Relaxed structures: P-3m1 Hf2N2S(01-11) on R-3 MgPdF6(01-12)

3 cells of Hf2N2S(01-11) on 3 of MgPdF6(01-12), with [1-213] along [20-2-1]; the film is strained by +3.5% and −1.8% in the plane and −1.2% along its normal. The learned potential PET-MAD placed the film on the substrate, for up to three pairs of terminations. DFT then relaxed up to 6 Å on each side of the interface, with the rest of the substrate held and the rest of the film rigid, and the same atoms of each slab alone.

The interface (108 F, 48 Hf, 18 Mg, 48 N, 18 Pd and 24 S atoms), relaxed in r2SCAN+rVV10:
264
Lattice="4.859 5.3086 0 -9.718 5.3086 0 0 0 57.6" pbc="T T F"
F -0.687 2.333 7.187
F -5.546 7.641 7.187
F -0.687 7.641 7.187
F -3.307 3.158 8.373
F 1.552 3.158 8.373
F -8.84 5.818 8.37
F -3.981 5.818 8.37
F 0.878 5.818 8.37
F -3.307 8.466 8.373
Pd 0.008 2.142 8.903
Pd -4.851 7.451 8.903
Pd 0.008 7.451 8.903
Mg -7.368 4.762 9.121
Mg -2.509 4.762 9.121
Mg 2.35 4.762 9.121
F -1.536 1.123 9.412
F -5.694 3.791 9.421
F -0.835 3.791 9.421
F -6.395 6.431 9.412
F -1.536 6.431 9.412
F -5.694 9.099 9.421
F 0.721 1.931 10.722
F -4.138 7.24 10.722
F 0.721 7.24 10.722
F -8.088 4.591 10.89
F -3.229 4.591 10.89
F 1.63 4.591 10.89
F -1.618 2.742 12.049
F -5.759 5.355 12.026
F -0.9 5.355 12.026
F 3.959 5.355 12.026
F -6.477 8.05 12.049
F -1.618 8.05 12.049
Mg 0.004 1.725 12.567
Pd -7.297 4.377 12.621
Pd -2.438 4.377 12.621
Pd 2.421 4.377 12.621
Mg -4.855 7.033 12.567
Mg 0.004 7.033 12.567
F -8.109 6.023 13.146
F -3.25 6.023 13.146
F 1.609 6.023 13.146
F -3.986 3.404 13.16
F 0.873 3.404 13.16
F -3.986 8.713 13.16
F -0.736 1.514 14.43
F -6.553 4.155 14.366
F -1.694 4.155 14.366
F 3.165 4.155 14.366
F -5.595 6.822 14.43
F -0.736 6.822 14.43
F -3.303 2.265 15.636
F 1.556 2.265 15.636
F -3.303 7.573 15.636
F -8.898 4.954 15.651
F -4.039 4.954 15.651
F 0.82 4.954 15.651
Pd 0 1.292 16.184
Mg -2.429 3.946 16.184
Mg 2.429 3.946 16.184
Pd -4.859 6.6 16.184
Pd 0 6.6 16.184
Mg -2.429 9.255 16.184
F -0.82 2.938 16.718
F -6.415 5.628 16.732
F -1.556 5.628 16.732
F 3.303 5.628 16.732
F -5.679 8.247 16.718
F -0.82 8.247 16.718
F 0.736 1.07 17.939
F -4.123 6.378 17.939
F 0.736 6.378 17.939
F -3.165 3.737 18.003
F 1.694 3.738 18.003
F -3.165 9.046 18.003
F -1.609 1.869 19.223
F -5.732 4.488 19.209
F -0.874 4.488 19.209
F 3.985 4.488 19.209
F -6.468 7.178 19.223
F -1.609 7.178 19.223
Mg 0 0.861 19.757
Pd -2.429 3.515 19.757
Pd 2.429 3.515 19.757
Mg -4.859 6.17 19.757
Mg 0 6.17 19.757
Pd -2.43 8.824 19.757
F -3.985 2.543 20.305
F 0.874 2.543 20.305
F -8.109 5.162 20.291
F -3.25 5.162 20.291
F 1.609 5.162 20.291
F -3.986 7.851 20.305
F -1.694 3.294 21.511
F -6.553 8.602 21.511
F -1.694 8.602 21.511
F -0.736 0.653 21.575
F -5.595 5.961 21.575
F -0.736 5.961 21.575
F -4.039 4.093 22.796
F 0.82 4.093 22.796
F -8.162 6.712 22.781
F -3.303 6.712 22.781
F 1.556 6.712 22.781
F -4.039 9.402 22.796
Pd -0.008 0.43 23.323
Mg 2.438 3.09 23.288
Pd -4.851 5.736 23.314
Pd 0.001 5.736 23.34
Mg -2.418 8.393 23.297
Mg -2.478 3.072 23.512
F -5.675 7.379 23.845
F -0.826 2.056 23.895
F -6.386 4.748 23.879
F -1.537 4.77 23.922
F 3.284 4.789 23.863
F -0.809 7.38 23.888
F 1.596 2.933 25.043
F -9.073 5.507 25.096
F -4.094 5.493 25.056
F 0.675 5.524 25.145
F -3.135 8.178 25.083
F -2.894 3.033 25.433
F -6.596 6.158 26.117
F -5.752 8.835 26.164
F -1.612 6.161 26.524
F -5.644 3.497 26.551
Pd -7.302 7.837 26.717
Mg -4.989 5.345 26.763
Mg 4.632 5.276 26.877
Pd -2.474 7.904 26.865
Mg 0.042 5.156 27.005
F -1.735 1.194 27.178
F 0.827 1.621 27.25
F 1.773 4.227 27.279
F -4.148 7.056 27.282
F -3.263 9.591 27.359
Pd -2.746 2.909 27.495
F -3.669 4.702 28.016
F -0.457 3.795 28.318
F -6.538 7.293 28.426
F 0.617 6.239 28.488
F -5.493 9.805 28.625
F -1.888 7.562 28.692
N -2.698 2.882 29.47
N -5.928 4.769 29.738
N 0.588 1.305 29.888
Hf -0.662 2.879 30.217
Hf -3.955 4.553 30.249
Hf -7.131 6.395 30.317
Hf 1.2 6.539 30.42
S 1.9 3.941 30.511
S -4.504 7.433 30.499
Hf -5.211 10.217 30.539
S -1.395 5.594 30.555
Hf -1.957 8.422 30.566
N -1.698 1.15 31.228
N -4.78 2.838 31.229
N -8.08 4.645 31.297
N -0.505 3.298 32.343
N -3.738 5.043 32.354
N -6.941 6.855 32.388
Hf 1.507 3.144 33.031
Hf -1.729 4.899 33.038
Hf -4.934 6.667 33.031
Hf -1.41 1.6 33.246
S 0.864 5.892 33.194
S -2.347 7.685 33.2
S -5.615 9.476 33.189
Hf -4.619 3.353 33.265
Hf -7.862 5.146 33.291
N 0.591 1.426 33.976
N -2.639 3.178 33.987
N -5.861 4.951 33.986
N 1.726 3.59 35.109
N -1.513 5.359 35.109
N -4.752 7.129 35.109
Hf 0.496 5.191 35.813
Hf -2.743 6.961 35.813
Hf -5.982 8.73 35.813
S 3.09 6.192 35.917
S -0.149 7.961 35.917
S -3.388 9.731 35.917
Hf 0.822 1.884 36.02
Hf -2.417 3.653 36.02
Hf -5.656 5.423 36.02
N -0.408 3.485 36.724
N -3.648 5.254 36.724
N -6.887 7.024 36.724
N 0.721 5.649 37.86
N -2.518 7.418 37.86
N -5.758 9.188 37.86
Hf 2.73 5.481 38.564
Hf -0.509 7.25 38.564
Hf -3.749 9.02 38.564
S 0.465 1.173 38.668
S -2.774 2.942 38.668
S -6.013 4.712 38.668
Hf -0.183 3.943 38.77
Hf -3.423 5.712 38.77
Hf -6.662 7.482 38.77
N 1.825 3.774 39.475
N -1.414 5.544 39.475
N -4.653 7.313 39.475
N 2.955 5.938 40.611
N -0.285 7.708 40.611
N -3.524 9.477 40.611
Hf 0.105 0.461 41.315
Hf -3.135 2.231 41.315
Hf -6.374 4 41.315
S -0.54 3.231 41.419
S -3.78 5.001 41.419
S -7.019 6.771 41.419
Hf 2.05 4.232 41.521
Hf -1.189 6.002 41.521
Hf -4.428 7.771 41.521
N 0.82 5.833 42.226
N -2.419 7.602 42.226
N -5.659 9.372 42.226
N 0.329 0.919 43.362
N -2.91 2.688 43.362
N -6.149 4.458 43.362
Hf -0.901 2.52 44.066
Hf -4.14 4.29 44.066
Hf -7.379 6.059 44.066
S 1.693 3.521 44.17
S -1.546 5.29 44.17
S -4.785 7.06 44.17
Hf 1.045 6.291 44.272
Hf -2.194 8.06 44.272
Hf -5.434 9.83 44.272
N 3.054 6.122 44.977
N -0.186 7.892 44.977
N -3.425 9.661 44.977
N -0.69 2.961 46.112
N -3.929 4.73 46.112
N -7.169 6.5 46.112
Hf 1.317 2.797 46.754
Hf -1.923 4.566 46.754
Hf -5.162 6.336 46.754
S 0.683 5.609 46.875
S -2.556 7.379 46.875
S -5.796 9.148 46.875
Hf -1.59 1.269 47.072
Hf -4.83 3.039 47.072
Hf -8.069 4.808 47.072
N 0.427 1.127 47.768
N -2.812 2.896 47.768
N -6.051 4.666 47.768
N 1.569 3.359 48.724
N -1.67 5.129 48.724
N -4.909 6.898 48.724
Hf 0.333 4.943 49.423
Hf -2.907 6.713 49.423
Hf -6.146 8.482 49.423
Hf 0.706 1.758 49.775
Hf -2.533 3.528 49.775
Hf -5.773 5.298 49.775
S 2.909 5.825 49.83
S -0.33 7.595 49.83
S -3.57 9.364 49.83
N -0.521 3.374 50.414
N -3.76 5.144 50.414
N -7 6.913 50.414

The strained slab of P-3m1 Hf2N2S(01-11) alone (48 Hf, 48 N and 24 S atoms), relaxed in r2SCAN+rVV10:
120
Lattice="4.859 5.3086 0 -9.718 5.3086 0 0 0 34.56" pbc="T T F"
N 0.452 1.036 6.918
N -2.788 2.805 6.917
N -6.027 4.575 6.918
S 1.885 3.901 7.449
S -1.354 5.67 7.449
S -4.593 7.44 7.449
Hf -0.783 2.641 7.549
Hf -4.023 4.41 7.549
Hf -7.262 6.18 7.549
Hf 1.21 6.538 7.892
Hf -2.029 8.308 7.892
Hf -5.269 10.078 7.892
N -1.644 1.044 8.591
N -4.884 2.814 8.591
N -8.123 4.583 8.591
N -0.49 3.282 9.552
N -3.73 5.052 9.552
N -6.969 6.821 9.552
Hf 1.52 3.126 10.259
Hf -1.72 4.896 10.259
Hf -4.959 6.665 10.259
S 0.865 5.87 10.447
S -2.374 7.64 10.447
S -5.614 9.409 10.447
Hf -1.388 1.602 10.563
Hf -4.628 3.371 10.563
Hf -7.867 5.141 10.563
N 0.618 1.435 11.214
N -2.621 3.205 11.214
N -5.86 4.974 11.214
N 1.735 3.587 12.348
N -1.504 5.357 12.348
N -4.744 7.126 12.348
Hf 0.505 5.188 13.052
Hf -2.735 6.958 13.052
Hf -5.974 8.727 13.052
S 3.099 6.189 13.156
S -0.14 7.959 13.156
S -3.38 9.728 13.156
Hf 0.831 1.881 13.258
Hf -2.408 3.651 13.258
Hf -5.648 5.42 13.258
N -0.4 3.482 13.963
N -3.639 5.251 13.963
N -6.878 7.021 13.963
N 0.729 5.646 15.099
N -2.51 7.416 15.099
N -5.749 9.185 15.099
Hf 2.738 5.478 15.803
Hf -0.501 7.247 15.803
Hf -3.74 9.017 15.803
S 0.474 1.17 15.906
S -2.766 2.939 15.906
S -6.005 4.709 15.906
Hf -0.175 3.94 16.009
Hf -3.414 5.709 16.009
Hf -6.653 7.479 16.009
N 1.834 3.771 16.714
N -1.405 5.541 16.714
N -4.645 7.31 16.714
N 2.963 5.935 17.85
N -0.276 7.705 17.85
N -3.516 9.475 17.85
Hf 0.113 0.458 18.553
Hf -3.126 2.228 18.553
Hf -6.365 3.998 18.553
S -0.532 3.229 18.657
S -3.771 4.998 18.657
S -7.011 6.768 18.657
Hf 2.059 4.229 18.76
Hf -1.18 5.999 18.76
Hf -4.42 7.768 18.76
N 0.828 5.83 19.465
N -2.411 7.6 19.465
N -5.65 9.369 19.465
N 0.338 0.916 20.601
N -2.901 2.686 20.601
N -6.141 4.455 20.601
Hf -0.892 2.517 21.304
Hf -4.132 4.287 21.304
Hf -7.371 6.056 21.304
S 1.702 3.518 21.408
S -1.537 5.287 21.408
S -4.777 7.057 21.408
Hf 1.053 6.288 21.511
Hf -2.186 8.058 21.511
Hf -5.425 9.827 21.511
N 3.062 6.119 22.216
N -0.177 7.889 22.216
N -3.416 9.659 22.216
N -0.682 2.958 23.35
N -3.921 4.727 23.35
N -7.16 6.497 23.35
Hf 1.325 2.794 23.992
Hf -1.914 4.563 23.992
Hf -5.153 6.333 23.992
S 0.691 5.606 24.113
S -2.548 7.376 24.113
S -5.787 9.145 24.113
Hf -1.582 1.266 24.311
Hf -4.821 3.036 24.311
Hf -8.06 4.805 24.311
N 0.436 1.124 25.007
N -2.803 2.893 25.007
N -6.043 4.663 25.007
N 1.578 3.356 25.962
N -1.661 5.126 25.962
N -4.901 6.895 25.962
Hf 0.341 4.94 26.661
Hf -2.898 6.71 26.661
Hf -6.138 8.479 26.661
Hf 0.714 1.756 27.014
Hf -2.525 3.525 27.014
Hf -5.764 5.295 27.014
S 2.918 5.822 27.069
S -0.322 7.592 27.069
S -3.561 9.361 27.069
N -0.513 3.371 27.653
N -3.752 5.141 27.653
N -6.991 6.91 27.653
